Relaxed structures from a DFT study of these cases:
- MoOF4 adsorbed on a full inhibitor layer of (dimethylamino)trimethylsilane (bound by SiMe3(NMe2) → SiC5H14N* + ½ H2; 2.0 per nm²) on bare Mo(110)
- the reaction MoOF4 → MoOF3* + F* at a full inhibitor layer of (dimethylamino)trimethylsilane (bound by SiMe3(NMe2) → SiC5H14N* + ½ H2; 2.0 per nm²) on bare Mo(110)
- MoOF4 adsorbed on a full inhibitor layer of (dimethylamino)trimethylsilane (bound by SiMe3(NMe2) → SiC5H14N* + ½ H2; 2.0 per nm²), less one molecule per cell, on bare Mo(110)
- the reaction MoOF4 → MoOF3* + F* at a full inhibitor layer of (dimethylamino)trimethylsilane (bound by SiMe3(NMe2) → SiC5H14N* + ½ H2; 2.0 per nm²), less one molecule per cell, on bare Mo(110)

They can include metastable forms and reference structures, such as a clean host or a free molecule. Learned potentials proposed many of the starting structures, and made any amorphous part.

A slab (C10F4H28Mo89N2OSi2), relaxed in r2SCAN+rVV10 with the first 44 atoms held:
136
Lattice="12.9631 0 0 -6.1003 11.8623 0 0 0 25" pbc="T T F"
Mo 6.482 0 6
Mo 9.15 0.539 6
Mo 11.819 1.078 6
Mo 1.525 1.618 6
Mo 4.194 2.157 6
Mo 6.863 2.696 6
Mo 9.532 3.235 6
Mo -0.762 3.774 6
Mo 1.906 4.314 6
Mo 4.575 4.853 6
Mo 7.244 5.392 6
Mo -3.05 5.931 6
Mo -0.381 6.47 6
Mo 2.288 7.01 6
Mo 4.957 7.549 6
Mo 7.625 8.088 6
Mo -2.669 8.627 6
Mo 0 9.166 6
Mo 2.669 9.706 6
Mo 5.338 10.245 6
Mo -4.957 10.784 6
Mo -2.288 11.323 6
Mo 0 0 8.223
Mo 2.669 0.539 8.223
Mo 5.338 1.078 8.223
Mo 8.007 1.618 8.223
Mo 10.676 2.157 8.223
Mo 0.381 2.696 8.223
Mo 3.05 3.235 8.223
Mo 5.719 3.774 8.223
Mo 8.388 4.314 8.223
Mo -1.906 4.853 8.223
Mo 0.763 5.392 8.223
Mo 3.431 5.931 8.223
Mo 6.1 6.47 8.223
Mo 8.769 7.01 8.223
Mo -1.525 7.549 8.223
Mo 1.144 8.088 8.223
Mo 3.813 8.627 8.223
Mo 6.482 9.166 8.223
Mo -3.813 9.706 8.223
Mo -1.144 10.245 8.223
Mo 1.525 10.784 8.223
Mo 4.194 11.323 8.223
Mo 6.439 0.031 10.412
Mo 9.147 0.553 10.445
Mo -0.758 3.752 10.43
Mo 4.967 7.541 10.445
Mo 7.604 8.098 10.439
Mo -2.298 11.3 10.442
Mo 11.815 1.074 10.465
Mo 1.528 1.619 10.465
Mo 4.176 2.146 10.469
Mo 6.882 2.721 10.464
Mo 9.532 3.23 10.467
Mo 1.898 4.312 10.471
Mo 4.573 4.841 10.459
Mo 7.242 5.39 10.471
Mo 9.895 5.917 10.465
Mo -0.373 6.467 10.479
Mo 2.305 7.023 10.461
Mo -2.676 8.617 10.476
Mo -0.004 9.166 10.479
Mo 2.683 9.707 10.456
Mo 5.335 10.229 10.476
Mo -4.944 10.799 10.471
Mo 5.279 1.096 12.501
Mo 1.494 10.873 12.48
Mo 0.054 0.027 12.598
Mo 8.053 1.615 12.623
Mo 10.687 2.178 12.579
Mo 3.006 3.308 12.61
Mo 5.696 3.787 12.594
Mo -1.94 4.819 12.579
Mo 0.78 5.459 12.581
Mo 3.436 5.944 12.582
Mo 6.107 6.458 12.575
Mo 8.789 6.936 12.612
Mo -1.571 7.515 12.632
Mo 6.526 9.131 12.558
Mo -3.763 9.687 12.584
Mo 2.686 0.487 12.699
Mo 0.403 2.661 12.657
Mo 1.127 8.098 12.71
Mo 3.835 8.605 12.714
Mo -1.129 10.136 12.669
Mo 4.255 11.315 12.687
Mo 8.307 4.22 12.781
O 0.542 9.685 13.974
C -2.695 6.365 14.344
F 7.726 0.231 14.447
C 1.541 3.171 14.548
H -2.078 5.414 14.54
Mo 2.53 10.098 14.561
H 2.634 3.467 14.658
H -2.05 7.126 14.849
F 3.811 8.555 14.86
F 4.181 11.228 14.88
H 1.057 4.028 15.046
H 6.569 11.797 14.951
H 4.927 0.398 15.074
N 2.81 0.545 15.084
H 4.3 2.057 15.243
N 8.372 4.267 15.16
H 6.661 7.032 15.215
H 6.288 4.684 15.314
H -2.633 10.416 15.345
H -4.398 10.605 15.296
H 8.955 2.236 15.371
H 10.3 3.386 15.384
C 4.14 1.017 15.535
H 6.736 2.97 15.46
Si 1.484 1.66 15.643
Si 8.934 5.939 15.608
C -0.102 0.678 15.742
H 11.995 1.344 15.741
C 9.274 3.222 15.719
C 7.027 3.991 15.724
C -3.47 11.052 15.657
C 7.486 7.078 15.931
H 7.846 8.111 15.915
F 2.053 10.112 16.439
H 4.246 0.923 16.623
H 12.83 0.104 16.675
H 9.243 3.228 16.815
H 7.032 4.077 16.82
H -3.485 11.085 16.756
H 7.087 6.876 16.931
H -2.219 5.267 17.218
C 9.817 5.839 17.262
C 1.87 2.178 17.406
H 2.739 2.836 17.469
H -2.889 6.855 17.576
H 1.014 2.734 17.801
H 9.185 5.41 18.045
H 2.033 1.327 18.072

A slab (C10F4H28Mo89N2OSi2, net moment 0.9 μB), relaxed in r2SCAN+rVV10 with the first 44 atoms held:
136
Lattice="12.9631 0 0 -6.1003 11.8623 0 0 0 25" pbc="T T F"
Mo 6.482 0 6
Mo 9.15 0.539 6
Mo 11.819 1.078 6
Mo 1.525 1.618 6
Mo 4.194 2.157 6
Mo 6.863 2.696 6
Mo 9.532 3.235 6
Mo -0.762 3.774 6
Mo 1.906 4.314 6
Mo 4.575 4.853 6
Mo 7.244 5.392 6
Mo -3.05 5.931 6
Mo -0.381 6.47 6
Mo 2.288 7.01 6
Mo 4.957 7.549 6
Mo 7.625 8.088 6
Mo -2.669 8.627 6
Mo 0 9.166 6
Mo 2.669 9.706 6
Mo 5.338 10.245 6
Mo -4.957 10.784 6
Mo -2.288 11.323 6
Mo 0 0 8.223
Mo 2.669 0.539 8.223
Mo 5.338 1.078 8.223
Mo 8.007 1.618 8.223
Mo 10.676 2.157 8.223
Mo 0.381 2.696 8.223
Mo 3.05 3.235 8.223
Mo 5.719 3.774 8.223
Mo 8.388 4.314 8.223
Mo -1.906 4.853 8.223
Mo 0.763 5.392 8.223
Mo 3.431 5.931 8.223
Mo 6.1 6.47 8.223
Mo 8.769 7.01 8.223
Mo -1.525 7.549 8.223
Mo 1.144 8.088 8.223
Mo 3.813 8.627 8.223
Mo 6.482 9.166 8.223
Mo -3.813 9.706 8.223
Mo -1.144 10.245 8.223
Mo 1.525 10.784 8.223
Mo 4.194 11.323 8.223
Mo 6.442 0.029 10.416
Mo 9.146 0.55 10.447
Mo -0.757 3.753 10.431
Mo 4.967 7.542 10.446
Mo 7.603 8.097 10.438
Mo -2.299 11.3 10.439
Mo 11.816 1.074 10.463
Mo 1.529 1.619 10.466
Mo 4.176 2.146 10.469
Mo 6.882 2.719 10.465
Mo 9.532 3.23 10.467
Mo 1.897 4.312 10.471
Mo 4.574 4.842 10.457
Mo 7.242 5.39 10.47
Mo 9.896 5.918 10.465
Mo -0.372 6.468 10.482
Mo 2.303 7.022 10.457
Mo -2.676 8.617 10.475
Mo -0.003 9.166 10.48
Mo 2.682 9.706 10.458
Mo 5.333 10.23 10.477
Mo -4.946 10.798 10.47
Mo 5.276 1.097 12.502
Mo 1.488 10.873 12.496
Mo 0.052 0.026 12.595
Mo 8.054 1.614 12.623
Mo 10.689 2.177 12.577
Mo 3.007 3.311 12.608
Mo 5.696 3.787 12.594
Mo -1.94 4.819 12.58
Mo 0.781 5.461 12.582
Mo 3.439 5.95 12.58
Mo 6.108 6.456 12.577
Mo 8.786 6.936 12.611
Mo -1.575 7.512 12.632
Mo 6.527 9.129 12.558
Mo -3.767 9.686 12.582
Mo 2.687 0.488 12.698
Mo 0.404 2.662 12.658
Mo 1.141 8.108 12.71
Mo 3.834 8.601 12.718
Mo -1.138 10.136 12.665
Mo 4.259 11.311 12.686
Mo 8.308 4.221 12.78
O 0.521 9.673 13.967
C -2.697 6.366 14.345
F 7.709 0.24 14.446
C 1.544 3.182 14.545
H -2.081 5.415 14.543
Mo 2.525 10.112 14.605
H 2.636 3.483 14.653
H -2.054 7.128 14.851
F 3.828 8.575 14.866
F 4.194 11.238 14.876
H 1.058 4.037 15.044
H 6.573 11.817 14.974
H 4.94 0.413 15.055
N 2.822 0.557 15.082
H 4.311 2.071 15.232
N 8.371 4.265 15.159
H 6.652 7.026 15.214
H 6.286 4.676 15.309
H -4.379 10.614 15.301
H 8.958 2.235 15.369
H 10.3 3.388 15.385
H -2.614 10.432 15.354
C 4.155 1.031 15.522
H 6.738 2.964 15.46
Si 1.499 1.674 15.646
Si 8.928 5.939 15.606
C 9.274 3.222 15.719
C 7.026 3.987 15.722
C -3.453 11.066 15.662
C -0.082 0.689 15.769
H 12.014 1.354 15.792
C 7.478 7.075 15.929
H 7.835 8.109 15.912
F 2.024 10.179 16.474
H 4.271 0.933 16.609
H 12.875 0.11 16.699
H 9.241 3.227 16.814
H 7.03 4.075 16.818
H -3.47 11.104 16.76
H 7.08 6.873 16.929
H -2.224 5.27 17.218
C 9.809 5.841 17.261
C 1.903 2.202 17.402
H 2.769 2.864 17.453
H -2.9 6.857 17.576
H 1.049 2.755 17.804
H 9.178 5.41 18.043
H 2.079 1.355 18.07

A slab (C10F4H28Mo89N2OSi2), relaxed in r2SCAN+rVV10 with the first 44 atoms held:
136
Lattice="12.9631 0 0 -6.1003 11.8623 0 0 0 25" pbc="T T F"
Mo 6.482 0 6
Mo 9.15 0.539 6
Mo 11.819 1.078 6
Mo 1.525 1.618 6
Mo 4.194 2.157 6
Mo 6.863 2.696 6
Mo 9.532 3.235 6
Mo -0.762 3.774 6
Mo 1.906 4.314 6
Mo 4.575 4.853 6
Mo 7.244 5.392 6
Mo -3.05 5.931 6
Mo -0.381 6.47 6
Mo 2.288 7.01 6
Mo 4.957 7.549 6
Mo 7.625 8.088 6
Mo -2.669 8.627 6
Mo 0 9.166 6
Mo 2.669 9.706 6
Mo 5.338 10.245 6
Mo -4.957 10.784 6
Mo -2.288 11.323 6
Mo 0 0 8.223
Mo 2.669 0.539 8.223
Mo 5.338 1.078 8.223
Mo 8.007 1.618 8.223
Mo 10.676 2.157 8.223
Mo 0.381 2.696 8.223
Mo 3.05 3.235 8.223
Mo 5.719 3.774 8.223
Mo 8.388 4.314 8.223
Mo -1.906 4.853 8.223
Mo 0.763 5.392 8.223
Mo 3.431 5.931 8.223
Mo 6.1 6.47 8.223
Mo 8.769 7.01 8.223
Mo -1.525 7.549 8.223
Mo 1.144 8.088 8.223
Mo 3.813 8.627 8.223
Mo 6.482 9.166 8.223
Mo -3.813 9.706 8.223
Mo -1.144 10.245 8.223
Mo 1.525 10.784 8.223
Mo 4.194 11.323 8.223
Mo 6.481 0.007 10.444
Mo 9.151 0.541 10.436
Mo -0.752 3.78 10.431
Mo 4.609 4.83 10.401
Mo 7.599 8.091 10.43
Mo -0.028 9.178 10.449
Mo 5.338 10.243 10.442
Mo 11.82 1.082 10.456
Mo 1.523 1.622 10.462
Mo 4.169 2.119 10.482
Mo 6.883 2.707 10.455
Mo 9.543 3.232 10.452
Mo 1.919 4.313 10.459
Mo 7.261 5.408 10.473
Mo 9.897 5.922 10.463
Mo -0.386 6.482 10.489
Mo 2.286 7.012 10.491
Mo 4.956 7.537 10.474
Mo -2.685 8.611 10.484
Mo 2.671 9.696 10.474
Mo -4.939 10.804 10.488
Mo -2.298 11.324 10.466
Mo 5.748 3.729 12.522
Mo -1.08 10.256 12.543
Mo 5.357 1.056 12.596
Mo 8.045 1.609 12.57
Mo 10.691 2.157 12.59
Mo 0.364 2.66 12.584
Mo 3.068 3.228 12.624
Mo -1.958 4.841 12.551
Mo 3.537 5.788 12.585
Mo 6.131 6.531 12.645
Mo 8.788 6.96 12.645
Mo -1.574 7.557 12.64
Mo 6.463 9.148 12.564
Mo -3.865 9.701 12.574
Mo 1.552 10.872 12.568
Mo 4.188 11.315 12.578
Mo 6.808 11.821 12.605
Mo 8.334 4.262 12.748
Mo 0.779 5.438 12.707
Mo 1.141 8.119 12.667
Mo 3.763 8.718 12.7
Mo 2.702 0.539 12.833
F -0.667 8.757 14.209
O 2.533 8.179 14.297
C 1.84 2.374 14.386
C -2.687 6.324 14.372
F 4.559 6.407 14.445
H -2.076 5.359 14.518
H 0.835 2.888 14.571
Mo 2.343 6.293 14.633
H 2.545 3.157 14.774
F 0.47 5.539 14.886
H -2.035 7.034 14.918
H -4.413 10.039 15.015
N 8.253 4.268 15.127
H -2.656 9.664 15.065
H 6.64 11.481 15.08
N -3.13 11.718 15.145
H 6.437 3.2 15.245
H -1.038 11.374 15.155
H 8.572 2.181 15.28
H 6.234 4.965 15.268
H 4.589 1.197 15.429
H 10.047 3.152 15.389
H 6.897 7.274 15.383
C -3.445 10.319 15.456
C 4.327 0.158 15.648
C 6.857 4.143 15.618
Si 1.777 1.069 15.706
C 8.996 3.109 15.681
Si 8.986 5.851 15.658
C 0.112 0.261 15.909
H 12.307 1.029 16.037
F 2.748 5.081 16.067
C 7.667 7.082 16.132
H 8.158 8.037 16.338
H -3.51 10.144 16.541
H 6.826 4.12 16.716
H -1.712 11.859 16.732
H 8.921 3.081 16.775
H 6.971 11.493 16.805
H -2.155 4.895 17.098
H 7.184 6.756 17.058
C 9.942 5.543 17.244
H 3.21 2.357 17.289
C 2.282 1.787 17.352
H -2.648 6.505 17.609
H 1.506 2.488 17.672
H 9.317 5.117 18.033
H 2.385 1.025 18.129
